Relaxed structures from a DFT study of As on Si's site at the 90° Shockley partial in Si (Fd-3m)

They can include metastable forms and reference structures, such as a clean host or a free molecule. Learned potentials proposed many of the starting structures, and made any amorphous part.

The defect in the dipole's cell (AsSi575, charge +1), relaxed in r2SCAN:
576
Lattice="18.8602 -18.9094 0.0129 21.0645 18.9094 -0.0214 0 0 15.3992" pbc="T T T"
Si 19.641 -16.15 0.018
Si 21.829 -15.349 0.019
Si 15.072 -12.995 0.015
Si 21.737 -12.992 0.014
Si 17.293 -12.201 0.017
Si 23.922 -12.164 0.013
Si 10.549 -9.863 0.017
Si 17.261 -9.836 0.013
Si 23.896 -9.823 0.01
Si 19.487 -9.052 0.012
Si 19.517 -6.692 0.011
Si 26.123 -6.706 0.006
Si 8.259 -5.883 0.01
Si 15.07 -5.895 0.006
Si 21.745 -5.902 0.01
Si 28.334 -5.939 0.03
Si 28.398 -3.596 0.041
Si 15.168 -3.529 0.005
Si 21.854 -3.543 0.006
Si 3.679 -2.758 0.02
Si 17.442 -2.755 0.005
Si 24.091 -2.75 0.003
Si 17.738 -0.406 0.013
Si 1.082 0.397 0.03
Si 19.976 0.4 -0.004
Si 20.259 2.749 0.006
Si 34.018 2.708 0.014
Si 7.339 2.789 0.002
Si 13.744 2.895 0.017
Si 29.335 3.432 0.046
Si 22.509 3.545 0.007
Si 15.954 3.605 0.007
Si 36.227 3.551 0.005
Si 29.363 5.831 0.022
Si 16.016 5.94 0.01
Si 22.617 5.903 0.005
Si 31.61 6.645 0
Si 18.226 6.71 0.004
Si 24.862 6.678 0.008
Si 24.893 9.045 0.004
Si 11.644 9.062 -0.008
Si 18.249 9.056 0.006
Si 13.85 9.823 0.025
Si 20.457 9.849 -0.001
Si 27.128 9.828 0.015
Si 20.422 12.204 -0.003
Si 27.103 12.204 0.002
Si 16.022 12.941 -0.011
Si 22.631 12.994 -0.004
Si 22.536 15.353 -0.007
Si 18.101 16.135 -0.014
Si 3.347 -0.399 0.081
Si 7.629 0.427 0.072
Si 13.83 12.155 0.063
Si 30.603 -2.848 0.164
Si 13.349 0.613 0.263
Si 31.14 -0.605 0.666
Si 11.135 0.616 1.254
Si 33.344 -0.604 1.664
Si 11.72 -3.424 1.806
Si 10.578 2.867 1.76
Si 16.325 -16.145 1.942
Si 18.526 -15.344 1.944
Si 18.423 -12.988 1.939
Si 25.023 -12.962 1.923
Si 13.898 -12.253 1.938
Si 20.63 -12.199 1.937
Si 13.893 -9.861 1.93
Si 20.596 -9.843 1.933
Si 27.186 -9.824 1.908
Si 16.133 -9.061 1.94
Si 29.403 -9.099 1.927
Si 9.431 -9.041 1.943
Si 22.804 -9.044 1.935
Si 29.404 -6.78 1.937
Si 16.166 -6.685 1.941
Si 22.831 -6.694 1.933
Si 9.435 -6.636 1.931
Si 18.413 -5.907 1.938
Si 25.046 -5.911 1.929
Si 11.687 -5.823 1.869
Si 25.14 -3.56 1.929
Si 4.832 -3.535 1.949
Si 18.52 -3.543 1.939
Si 33.75 -2.894 1.929
Si 20.772 -2.75 1.929
Si 14.057 -2.7 1.909
Si 21.046 -0.399 1.913
Si 27.615 -0.427 1.888
Si 23.317 0.391 1.865
Si 37.71 0.404 1.915
Si 23.621 2.74 1.918
Si 4.075 2.759 1.934
Si 16.967 2.756 1.937
Si 32.736 3.388 1.931
Si 19.193 3.547 1.934
Si 25.915 3.488 1.916
Si 6.226 3.606 1.905
Si 12.712 3.73 1.921
Si 32.722 5.803 1.921
Si 19.298 5.902 1.93
Si 25.99 5.867 1.921
Si 12.735 6.038 1.93
Si 14.95 6.738 1.935
Si 21.522 6.697 1.929
Si 8.341 6.764 1.863
Si 28.267 9.029 1.938
Si 14.955 9.065 1.946
Si 21.556 9.057 1.927
Si 17.153 9.848 1.929
Si 23.781 9.845 1.927
Si 17.118 12.191 1.928
Si 23.755 12.21 1.924
Si 19.31 12.989 1.922
Si 25.979 13.008 1.927
Si 19.208 15.339 1.913
Si 21.394 16.143 1.915
Si 21.081 18.502 1.926
Si 31.594 -6.012 2.023
Si 27.352 -2.783 1.959
Si 7.056 -2.707 1.957
Si 14.529 -0.372 2.01
Si 4.478 0.413 2.001
Si 16.747 0.402 1.962
Si 30.387 2.649 2.032
Si 28.251 6.629 1.96
Si 31.579 -3.688 2.095
Si 6.791 -0.34 2.107
Si 29.81 0.343 2.324
Si 11.234 -0.342 3.462
Si 34.255 0.34 3.679
Si 9.468 3.681 3.695
Si 26.087 -9.074 3.839
Si 12.777 -9.03 3.847
Si 26.092 -6.747 3.85
Si 12.792 -6.63 3.825
Si 24.073 -2.758 3.848
Si 10.658 -2.648 3.754
Si 24.295 -0.404 3.824
Si 36.567 -0.416 3.784
Si 1.102 0.404 3.846
Si 26.512 0.371 3.777
Si 33.988 2.706 3.829
Si 13.685 2.784 3.828
Si 22.524 3.54 3.845
Si 36.212 3.533 3.836
Si 22.629 5.904 3.848
Si 9.45 6.005 3.764
Si 24.877 6.681 3.844
Si 24.911 9.058 3.846
Si 20.413 12.194 3.848
Si 27.146 12.252 3.847
Si 22.62 12.985 3.846
Si 22.516 15.341 3.841
Si 18.109 16.147 3.838
Si 19.647 -16.147 3.869
Si 21.832 -15.343 3.87
Si 15.065 -13.01 3.858
Si 21.733 -12.993 3.862
Si 17.289 -12.213 3.861
Si 23.925 -12.197 3.858
Si 10.548 -9.869 3.863
Si 23.888 -9.854 3.856
Si 17.262 -9.848 3.859
Si 19.487 -9.061 3.858
Si 19.519 -6.701 3.857
Si 28.305 -6.042 3.854
Si 15.054 -5.869 3.864
Si 21.743 -5.905 3.856
Si 8.322 -5.804 3.864
Si 28.334 -3.736 3.861
Si 21.848 -3.551 3.851
Si 34.819 -3.611 3.88
Si 15.129 -3.492 3.869
Si 8.31 -3.389 3.854
Si 3.653 -2.767 3.864
Si 17.424 -2.742 3.866
Si 3.334 -0.407 3.87
Si 17.724 -0.393 3.922
Si 13.43 0.426 3.901
Si 19.995 0.397 3.872
Si 20.273 2.749 3.855
Si 26.988 2.699 3.877
Si 7.294 2.891 3.857
Si 15.901 3.554 3.857
Si 29.357 5.823 3.916
Si 15.993 5.906 3.859
Si 31.609 6.636 3.855
Si 18.208 6.689 3.853
Si 11.642 6.771 3.852
Si 18.237 9.039 3.851
Si 11.639 9.091 3.859
Si 13.857 9.815 3.878
Si 20.445 9.838 3.852
Si 27.15 9.859 3.855
Si 13.844 12.137 3.91
Si 16.021 12.956 3.862
Si 30.465 -2.868 4.026
Si 29.324 3.424 3.979
Si 7.703 0.601 4.123
Si 29.911 -0.617 4.531
Si 9.907 0.606 5.124
Si 27.697 -0.614 5.521
Si 10.445 2.85 5.628
Si 11.71 -3.434 5.739
Si 33.416 -0.429 5.713
Si 37.697 0.396 5.704
Si 8.356 6.744 5.714
Si 21.102 18.509 5.743
Si 16.3 -16.154 5.786
Si 18.508 -15.357 5.792
Si 18.412 -12.998 5.79
Si 25.022 -12.947 5.796
Si 13.942 -12.205 5.783
Si 20.621 -12.209 5.788
Si 20.585 -9.854 5.786
Si 13.915 -9.829 5.77
Si 27.194 -9.833 5.758
Si 22.793 -9.063 5.779
Si 29.398 -9.069 5.793
Si 9.43 -9.047 5.79
Si 16.15 -9.047 5.782
Si 16.18 -6.68 5.778
Si 22.813 -6.717 5.781
Si 29.4 -6.747 5.798
Si 9.434 -6.645 5.786
Si 31.603 -6.002 5.842
Si 18.424 -5.905 5.781
Si 25.023 -5.946 5.772
Si 11.681 -5.831 5.763
Si 4.817 -3.552 5.78
Si 25.087 -3.612 5.776
Si 18.533 -3.547 5.78
Si 27.293 -2.894 5.762
Si 33.705 -2.792 5.783
Si 7.026 -2.709 5.771
Si 14.018 -2.694 5.817
Si 20.783 -2.75 5.779
Si 21.063 -0.401 5.791
Si 4.317 0.407 5.822
Si 16.589 0.408 5.845
Si 23.301 0.405 5.771
Si 16.955 2.75 5.784
Si 4.079 2.771 5.783
Si 23.6 2.754 5.781
Si 19.189 3.54 5.776
Si 25.875 3.524 5.781
Si 32.861 3.511 5.786
Si 6.235 3.628 5.8
Si 12.658 3.584 5.755
Si 12.703 5.93 5.763
Si 19.296 5.899 5.776
Si 25.974 5.892 5.781
Si 32.785 5.884 5.775
Si 14.915 6.695 5.785
Si 21.523 6.688 5.773
Si 28.229 6.664 5.81
Si 14.938 9.034 5.799
Si 21.556 9.049 5.773
Si 28.258 9.05 5.787
Si 17.145 9.816 5.777
Si 23.781 9.833 5.772
Si 17.121 12.158 5.773
Si 23.75 12.198 5.768
Si 19.306 12.988 5.772
Si 25.971 12.993 5.77
Si 19.213 15.344 5.767
Si 21.401 16.146 5.767
Si 31.582 -3.681 5.894
Si 6.526 -0.375 5.883
Si 14.266 -0.333 5.946
Si 30.637 2.683 5.888
Si 31.233 0.376 6.171
Si 9.813 -0.374 7.309
Si 26.774 0.328 7.535
Si 10.408 -2.682 7.596
Si 24.45 -0.408 7.64
Si 34.521 0.374 7.6
Si 9.464 3.674 7.587
Si 9.441 5.997 7.641
Si 19.641 -16.15 7.718
Si 21.829 -15.349 7.719
Si 15.072 -12.994 7.714
Si 21.737 -12.992 7.713
Si 17.294 -12.201 7.716
Si 23.922 -12.164 7.712
Si 10.549 -9.863 7.717
Si 17.261 -9.836 7.712
Si 23.896 -9.823 7.707
Si 12.785 -9.051 7.697
Si 19.487 -9.052 7.711
Si 26.104 -9.045 7.683
Si 12.814 -6.666 7.675
Si 19.517 -6.692 7.711
Si 26.123 -6.706 7.694
Si 8.259 -5.883 7.71
Si 15.07 -5.895 7.705
Si 21.745 -5.902 7.706
Si 28.334 -5.94 7.715
Si 28.398 -3.597 7.713
Si 34.804 -3.633 7.685
Si 8.184 -3.51 7.698
Si 15.168 -3.529 7.704
Si 21.851 -3.544 7.71
Si 3.679 -2.758 7.72
Si 17.441 -2.755 7.704
Si 24.087 -2.749 7.695
Si 17.738 -0.406 7.713
Si 36.728 -0.41 7.663
Si 1.082 0.397 7.729
Si 19.976 0.4 7.694
Si 20.259 2.749 7.705
Si 27.027 2.692 7.669
Si 34.018 2.709 7.713
Si 7.339 2.789 7.701
Si 13.744 2.895 7.716
Si 29.334 3.433 7.745
Si 22.509 3.545 7.705
Si 15.954 3.605 7.706
Si 36.228 3.551 7.704
Si 29.363 5.831 7.722
Si 16.016 5.94 7.709
Si 22.617 5.903 7.704
Si 31.61 6.645 7.699
Si 11.645 6.74 7.684
Si 18.226 6.71 7.703
Si 24.862 6.678 7.706
Si 24.893 9.045 7.703
Si 11.644 9.063 7.69
Si 18.249 9.056 7.704
Si 13.85 9.823 7.725
Si 20.457 9.849 7.698
Si 27.128 9.828 7.714
Si 20.423 12.204 7.696
Si 27.103 12.204 7.701
Si 16.022 12.942 7.689
Si 22.631 12.994 7.695
Si 22.536 15.353 7.692
Si 18.102 16.135 7.691
Si 3.347 -0.399 7.781
Si 7.629 0.427 7.771
Si 13.83 12.156 7.754
Si 30.602 -2.847 7.85
Si 13.349 0.613 7.962
Si 31.143 -0.605 8.356
Si 11.135 0.615 8.954
Si 33.344 -0.6 9.361
Si 11.719 -3.424 9.505
Si 10.578 2.867 9.459
Si 16.326 -16.145 9.642
Si 18.526 -15.344 9.644
Si 18.423 -12.988 9.638
Si 25.023 -12.961 9.622
Si 13.898 -12.253 9.638
Si 20.63 -12.199 9.636
Si 13.893 -9.861 9.63
Si 20.595 -9.843 9.633
Si 27.185 -9.823 9.604
Si 16.132 -9.062 9.639
Si 29.402 -9.101 9.629
Si 9.431 -9.04 9.643
Si 22.804 -9.045 9.633
Si 29.41 -6.777 9.617
Si 16.165 -6.685 9.641
Si 22.826 -6.696 9.631
Si 9.435 -6.636 9.63
Si 18.412 -5.907 9.637
Si 25.043 -5.918 9.617
Si 11.687 -5.823 9.569
Si 25.119 -3.568 9.632
Si 4.833 -3.535 9.649
Si 18.516 -3.543 9.64
Si 33.749 -2.89 9.632
Si 27.323 -2.764 9.601
Si 14.057 -2.7 9.608
Si 20.767 -2.749 9.629
Si 21.043 -0.398 9.613
Si 27.619 -0.41 9.592
Si 23.314 0.394 9.562
Si 37.711 0.405 9.614
Si 23.62 2.742 9.618
Si 4.075 2.76 9.634
Si 16.967 2.756 9.636
Si 32.738 3.389 9.63
Si 19.193 3.547 9.633
Si 25.913 3.492 9.615
Si 6.226 3.606 9.605
Si 12.712 3.729 9.621
Si 32.722 5.804 9.621
Si 19.298 5.902 9.629
Si 25.989 5.869 9.621
Si 12.736 6.036 9.63
Si 14.951 6.737 9.634
Si 21.521 6.698 9.628
Si 8.342 6.763 9.562
Si 28.267 9.03 9.638
Si 14.956 9.064 9.644
Si 21.556 9.057 9.626
Si 17.155 9.847 9.629
Si 23.781 9.845 9.626
Si 17.12 12.19 9.626
Si 23.755 12.21 9.623
Si 19.311 12.989 9.622
Si 25.979 13.008 9.626
Si 19.211 15.339 9.614
Si 21.397 16.143 9.616
Si 21.082 18.502 9.626
Si 31.602 -6.017 9.722
Si 7.057 -2.707 9.656
Si 14.529 -0.372 9.709
Si 4.479 0.413 9.7
Si 16.747 0.402 9.661
Si 30.389 2.655 9.731
Si 28.251 6.63 9.66
Si 31.575 -3.694 9.776
Si 6.792 -0.34 9.806
Si 29.819 0.346 10.017
Si 11.234 -0.342 11.162
Si 34.255 0.341 11.378
Si 9.468 3.681 11.394
Si 26.092 -9.077 11.539
Si 12.776 -9.03 11.547
Si 26.072 -6.745 11.55
Si 12.792 -6.631 11.524
Si 24.064 -2.752 11.547
Si 10.658 -2.649 11.453
Si 24.288 -0.399 11.524
Si 36.567 -0.416 11.484
Si 1.103 0.405 11.546
Si 26.504 0.379 11.476
Si 33.989 2.707 11.528
Si 13.685 2.783 11.527
Si 22.522 3.542 11.544
Si 36.213 3.534 11.536
Si 22.629 5.905 11.547
Si 9.45 6.005 11.464
Si 24.876 6.683 11.544
Si 24.911 9.06 11.545
Si 20.414 12.194 11.548
Si 27.146 12.252 11.547
Si 22.621 12.985 11.546
Si 22.518 15.341 11.541
Si 18.11 16.147 11.538
Si 19.648 -16.145 11.569
Si 21.834 -15.342 11.57
Si 15.065 -13.009 11.558
Si 21.734 -12.991 11.562
Si 17.289 -12.213 11.561
Si 23.928 -12.195 11.557
Si 10.547 -9.869 11.563
Si 23.888 -9.851 11.555
Si 17.261 -9.849 11.559
Si 19.486 -9.061 11.558
Si 19.517 -6.702 11.556
Si 28.306 -6.105 11.557
Si 15.053 -5.869 11.564
Si 21.741 -5.906 11.555
Si 8.322 -5.804 11.564
As 28.322 -3.738 11.558
Si 21.84 -3.551 11.551
Si 34.819 -3.612 11.579
Si 15.127 -3.492 11.569
Si 8.31 -3.388 11.554
Si 3.654 -2.767 11.564
Si 17.42 -2.742 11.566
Si 3.335 -0.406 11.57
Si 17.722 -0.392 11.621
Si 13.43 0.425 11.601
Si 19.993 0.398 11.572
Si 20.271 2.75 11.554
Si 26.987 2.706 11.577
Si 7.294 2.891 11.556
Si 15.902 3.554 11.557
Si 29.357 5.825 11.616
Si 15.994 5.905 11.559
Si 31.609 6.636 11.554
Si 18.209 6.688 11.552
Si 11.642 6.769 11.552
Si 18.239 9.038 11.55
Si 11.641 9.089 11.558
Si 13.859 9.811 11.578
Si 20.446 9.838 11.552
Si 27.15 9.86 11.555
Si 13.849 12.133 11.61
Si 16.024 12.955 11.562
Si 30.505 -2.846 11.728
Si 29.325 3.425 11.679
Si 7.703 0.601 11.823
Si 29.907 -0.603 12.229
Si 9.907 0.606 12.823
Si 27.696 -0.598 13.218
Si 10.445 2.85 13.327
Si 11.709 -3.434 13.439
Si 33.418 -0.427 13.413
Si 37.698 0.397 13.404
Si 8.356 6.744 13.414
Si 21.103 18.51 13.442
Si 16.301 -16.154 13.486
Si 18.509 -15.356 13.492
Si 18.412 -12.998 13.489
Si 25.022 -12.946 13.496
Si 13.941 -12.206 13.483
Si 20.622 -12.209 13.488
Si 20.585 -9.854 13.486
Si 13.914 -9.83 13.47
Si 27.192 -9.833 13.462
Si 22.794 -9.063 13.481
Si 29.398 -9.073 13.491
Si 9.429 -9.047 13.49
Si 16.15 -9.048 13.481
Si 16.179 -6.68 13.478
Si 22.809 -6.717 13.482
Si 29.407 -6.747 13.519
Si 9.433 -6.645 13.486
Si 25.022 -5.953 13.483
Si 31.611 -6.009 13.542
Si 18.423 -5.905 13.481
Si 11.681 -5.831 13.463
Si 4.817 -3.552 13.48
Si 25.074 -3.619 13.469
Si 18.53 -3.547 13.479
Si 27.273 -2.869 13.51
Si 33.703 -2.789 13.477
Si 7.027 -2.709 13.471
Si 14.017 -2.695 13.518
Si 20.779 -2.749 13.479
Si 21.061 -0.4 13.49
Si 4.318 0.407 13.522
Si 16.588 0.408 13.545
Si 23.299 0.407 13.473
Si 16.954 2.75 13.484
Si 4.079 2.771 13.483
Si 23.599 2.756 13.48
Si 19.189 3.54 13.476
Si 25.872 3.529 13.481
Si 32.861 3.509 13.486
Si 6.236 3.628 13.5
Si 12.658 3.583 13.454
Si 12.704 5.928 13.462
Si 19.296 5.899 13.477
Si 25.973 5.895 13.48
Si 32.784 5.883 13.475
Si 14.916 6.693 13.485
Si 21.523 6.688 13.473
Si 28.229 6.665 13.51
Si 14.939 9.033 13.5
Si 21.556 9.049 13.473
Si 28.258 9.051 13.487
Si 17.146 9.815 13.476
Si 23.781 9.833 13.472
Si 17.123 12.157 13.473
Si 23.751 12.198 13.468
Si 19.307 12.988 13.471
Si 25.972 12.993 13.47
Si 19.215 15.344 13.465
Si 21.403 16.147 13.466
Si 31.579 -3.688 13.611
Si 6.526 -0.375 13.583
Si 14.265 -0.333 13.646
Si 30.636 2.681 13.587
Si 31.236 0.373 13.88
Si 9.813 -0.374 15.009
Si 26.772 0.332 15.247
Si 10.408 -2.681 15.296
Si 24.45 -0.409 15.339
Si 34.52 0.374 15.302
Si 9.464 3.674 15.287
Si 9.441 5.996 15.341
Si 12.785 -9.051 15.397
Si 26.104 -9.045 15.387
Si 12.814 -6.666 15.375
Si 34.803 -3.634 15.382
Si 8.184 -3.51 15.398
Si 36.727 -0.41 15.362
Si 27.027 2.695 15.364
Si 11.645 6.739 15.381
